Relaxed structures from a DFT study of Cp adsorbed on Al-terminated γ-TiAl(110)

They can include metastable forms and reference structures, such as a clean host or a free molecule. Learned potentials proposed many of the starting structures, and made any amorphous part.

A slab (Al48C5H5Ti36), relaxed in rev-vdW-DF2 with the first 48 atoms held:
94
Lattice="12.1905 0 0 -4.0635 11.2331 0 0 0 25" pbc="T T F"
Al 0 1.404 6
Al 4.064 1.404 6
Al 8.127 1.404 6
Al 0 4.212 6
Al 4.064 4.212 6
Al 8.127 4.212 6
Al 0 7.021 6
Al 4.064 7.021 6
Al 8.127 7.021 6
Al 0 9.829 6
Al 4.064 9.829 6
Al 8.127 9.829 6
Ti 2.032 0 7.404
Ti 6.095 0 7.404
Ti 10.159 0 7.404
Ti 2.032 2.808 7.404
Ti 6.095 2.808 7.404
Ti 10.159 2.808 7.404
Ti -2.032 5.617 7.404
Ti 2.032 5.617 7.404
Ti 6.095 5.617 7.404
Ti -2.032 8.425 7.404
Ti 2.032 8.425 7.404
Ti 6.095 8.425 7.404
Al 0 1.404 8.808
Al 4.064 1.404 8.808
Al 8.127 1.404 8.808
Al 0 4.212 8.808
Al 4.064 4.212 8.808
Al 8.127 4.212 8.808
Al 0 7.021 8.808
Al 4.064 7.021 8.808
Al 8.127 7.021 8.808
Al 0 9.829 8.808
Al 4.064 9.829 8.808
Al 8.127 9.829 8.808
Ti 2.032 0 10.212
Ti 6.095 0 10.212
Ti 10.159 0 10.212
Ti 2.032 2.808 10.212
Ti 6.095 2.808 10.212
Ti 10.159 2.808 10.212
Ti -2.032 5.617 10.212
Ti 2.032 5.617 10.212
Ti 6.095 5.617 10.212
Ti -2.032 8.425 10.212
Ti 2.032 8.425 10.212
Ti 6.095 8.425 10.212
Al 0 1.411 11.63
Al 4.053 1.396 11.643
Al 8.136 1.4 11.639
Al 0.003 4.22 11.629
Al 4.06 4.206 11.635
Al 8.128 4.206 11.635
Al 0.001 7.031 11.636
Al 4.065 7.024 11.633
Al 8.125 7.013 11.63
Al -0.01 9.836 11.644
Al 4.073 9.836 11.639
Al 8.124 9.821 11.63
Ti 2.009 2.807 13.048
Ti 10.184 2.813 13.04
Ti -2.026 5.619 13.035
Ti 2.043 5.626 13.039
Ti 6.083 5.605 13.042
Ti -2.06 8.426 13.05
Ti 2.037 8.44 13.05
Ti 6.112 8.419 13.038
Ti 1.955 -0.001 13.084
Ti 6.1 0.001 13.058
Ti 10.209 0.001 13.058
Ti 6.091 2.795 13.051
Al 0.008 4.24 14.346
Al 8.125 6.992 14.346
Al 4.036 1.395 14.359
Al 8.159 1.405 14.362
Al 4.054 4.202 14.365
Al 8.135 4.202 14.358
Al -0.002 7.035 14.358
Al 4.072 7.029 14.364
Al -0.025 9.835 14.359
Al 4.097 9.834 14.364
Al 0.01 1.429 14.554
Al 8.128 9.803 14.552
H 10.05 0.069 16.699
C 11.133 0.031 16.777
C -0.187 1.152 16.839
C 7.859 10.085 16.825
C 1.151 0.651 16.993
H -0.51 2.177 17.024
H 7.465 9.083 16.996
C -2.961 10.491 16.986
H 2.047 1.263 17.076
H -2.11 9.818 17.066

A slab (Al48C5H5Ti36), relaxed in rev-vdW-DF2 with the first 48 atoms held:
94
Lattice="12.1905 0 0 -4.0635 11.2331 0 0 0 25" pbc="T T F"
Al 0 1.404 6
Al 4.064 1.404 6
Al 8.127 1.404 6
Al 0 4.212 6
Al 4.064 4.212 6
Al 8.127 4.212 6
Al 0 7.021 6
Al 4.064 7.021 6
Al 8.127 7.021 6
Al 0 9.829 6
Al 4.064 9.829 6
Al 8.127 9.829 6
Ti 2.032 0 7.404
Ti 6.095 0 7.404
Ti 10.159 0 7.404
Ti 2.032 2.808 7.404
Ti 6.095 2.808 7.404
Ti 10.159 2.808 7.404
Ti -2.032 5.617 7.404
Ti 2.032 5.617 7.404
Ti 6.095 5.617 7.404
Ti -2.032 8.425 7.404
Ti 2.032 8.425 7.404
Ti 6.095 8.425 7.404
Al 0 1.404 8.808
Al 4.064 1.404 8.808
Al 8.127 1.404 8.808
Al 0 4.212 8.808
Al 4.064 4.212 8.808
Al 8.127 4.212 8.808
Al 0 7.021 8.808
Al 4.064 7.021 8.808
Al 8.127 7.021 8.808
Al 0 9.829 8.808
Al 4.064 9.829 8.808
Al 8.127 9.829 8.808
Ti 2.032 0 10.212
Ti 6.095 0 10.212
Ti 10.159 0 10.212
Ti 2.032 2.808 10.212
Ti 6.095 2.808 10.212
Ti 10.159 2.808 10.212
Ti -2.032 5.617 10.212
Ti 2.032 5.617 10.212
Ti 6.095 5.617 10.212
Ti -2.032 8.425 10.212
Ti 2.032 8.425 10.212
Ti 6.095 8.425 10.212
Al 0.01 1.397 11.644
Al 4.066 1.412 11.63
Al 8.117 1.397 11.639
Al 0 4.202 11.636
Al 4.066 4.22 11.63
Al 8.125 4.209 11.633
Al -0.003 7.013 11.629
Al 4.063 7.027 11.635
Al 8.13 7.027 11.635
Al 0 9.821 11.63
Al 4.054 9.833 11.639
Al 8.137 9.837 11.643
Ti 6.079 2.814 13.038
Ti 10.153 2.793 13.05
Ti 2.027 5.614 13.036
Ti 6.108 5.628 13.042
Ti 10.148 5.606 13.039
Ti -2.009 8.426 13.048
Ti 2.007 8.42 13.04
Ti 2.108 0.001 13.083
Ti 10.154 -0.001 13.058
Ti 2.06 2.807 13.05
Ti 6.1 8.438 13.051
Ti 1.982 11.231 13.058
Al 4.065 4.241 14.346
Al -0.008 6.993 14.346
Al 0.026 1.398 14.359
Al 8.094 1.399 14.364
Al 0.002 4.197 14.358
Al 8.118 4.204 14.364
Al 4.056 7.032 14.358
Al 8.137 7.03 14.365
Al 4.033 9.828 14.361
Al 8.155 9.838 14.359
Al 4.063 1.429 14.552
Al -0.012 9.803 14.553
H 2.144 11.107 16.697
C 4.367 1.141 16.819
C 0.162 10.077 16.843
C 1.062 11.174 16.776
C 2.986 0.772 16.981
H 4.789 2.133 16.982
H 0.456 9.044 17.032
C -1.162 10.614 16.994
H 2.152 1.466 17.061
H -2.073 10.027 17.079

A slab (Al48C5H5Ti36), relaxed in rev-vdW-DF2 with the first 48 atoms held:
94
Lattice="12.1905 0 0 -4.0635 11.2331 0 0 0 25" pbc="T T F"
Al 0 1.404 6
Al 4.064 1.404 6
Al 8.127 1.404 6
Al 0 4.212 6
Al 4.064 4.212 6
Al 8.127 4.212 6
Al 0 7.021 6
Al 4.064 7.021 6
Al 8.127 7.021 6
Al 0 9.829 6
Al 4.064 9.829 6
Al 8.127 9.829 6
Ti 2.032 0 7.404
Ti 6.095 0 7.404
Ti 10.159 0 7.404
Ti 2.032 2.808 7.404
Ti 6.095 2.808 7.404
Ti 10.159 2.808 7.404
Ti -2.032 5.617 7.404
Ti 2.032 5.617 7.404
Ti 6.095 5.617 7.404
Ti -2.032 8.425 7.404
Ti 2.032 8.425 7.404
Ti 6.095 8.425 7.404
Al 0 1.404 8.808
Al 4.064 1.404 8.808
Al 8.127 1.404 8.808
Al 0 4.212 8.808
Al 4.064 4.212 8.808
Al 8.127 4.212 8.808
Al 0 7.021 8.808
Al 4.064 7.021 8.808
Al 8.127 7.021 8.808
Al 0 9.829 8.808
Al 4.064 9.829 8.808
Al 8.127 9.829 8.808
Ti 2.032 0 10.212
Ti 6.095 0 10.212
Ti 10.159 0 10.212
Ti 2.032 2.808 10.212
Ti 6.095 2.808 10.212
Ti 10.159 2.808 10.212
Ti -2.032 5.617 10.212
Ti 2.032 5.617 10.212
Ti 6.095 5.617 10.212
Ti -2.032 8.425 10.212
Ti 2.032 8.425 10.212
Ti 6.095 8.425 10.212
Al 0.002 1.412 11.63
Al 4.062 1.4 11.634
Al 8.126 1.394 11.635
Al 0 4.219 11.635
Al 4.066 4.219 11.635
Al 8.124 4.205 11.629
Al -0.009 7.026 11.639
Al 4.074 7.028 11.644
Al 8.128 7.013 11.63
Al -0.009 9.823 11.639
Al 4.073 9.822 11.643
Al 8.129 9.837 11.63
Ti 2.014 0.006 13.04
Ti 10.185 -0.001 13.048
Ti 2.044 2.82 13.042
Ti 6.084 2.799 13.039
Ti 10.153 2.806 13.035
Ti 6.12 5.618 13.049
Ti 10.136 5.612 13.038
Ti 2.034 5.63 13.051
Ti -2.081 8.425 13.058
Ti 2.027 8.424 13.058
Ti 6.172 8.425 13.084
Ti 2.027 11.218 13.05
Al 0.002 1.432 14.345
Al 8.119 4.185 14.346
Al 4.055 1.396 14.364
Al 8.129 1.39 14.358
Al -0.008 4.223 14.358
Al 4.073 4.223 14.364
Al -0.033 7.02 14.363
Al 4.091 7.03 14.36
Al -0.032 9.825 14.363
Al 4.089 9.823 14.359
Al 8.123 6.996 14.552
Al 8.121 9.855 14.553
H -1.922 8.485 16.699
C 8.39 7.276 16.825
C -3.006 8.452 16.777
C 8.319 9.576 16.837
H 8.78 6.272 16.996
C 7.021 7.688 16.984
C 6.979 9.081 16.99
H -3.545 10.6 17.022
H 6.167 7.018 17.063
H 6.086 9.696 17.073
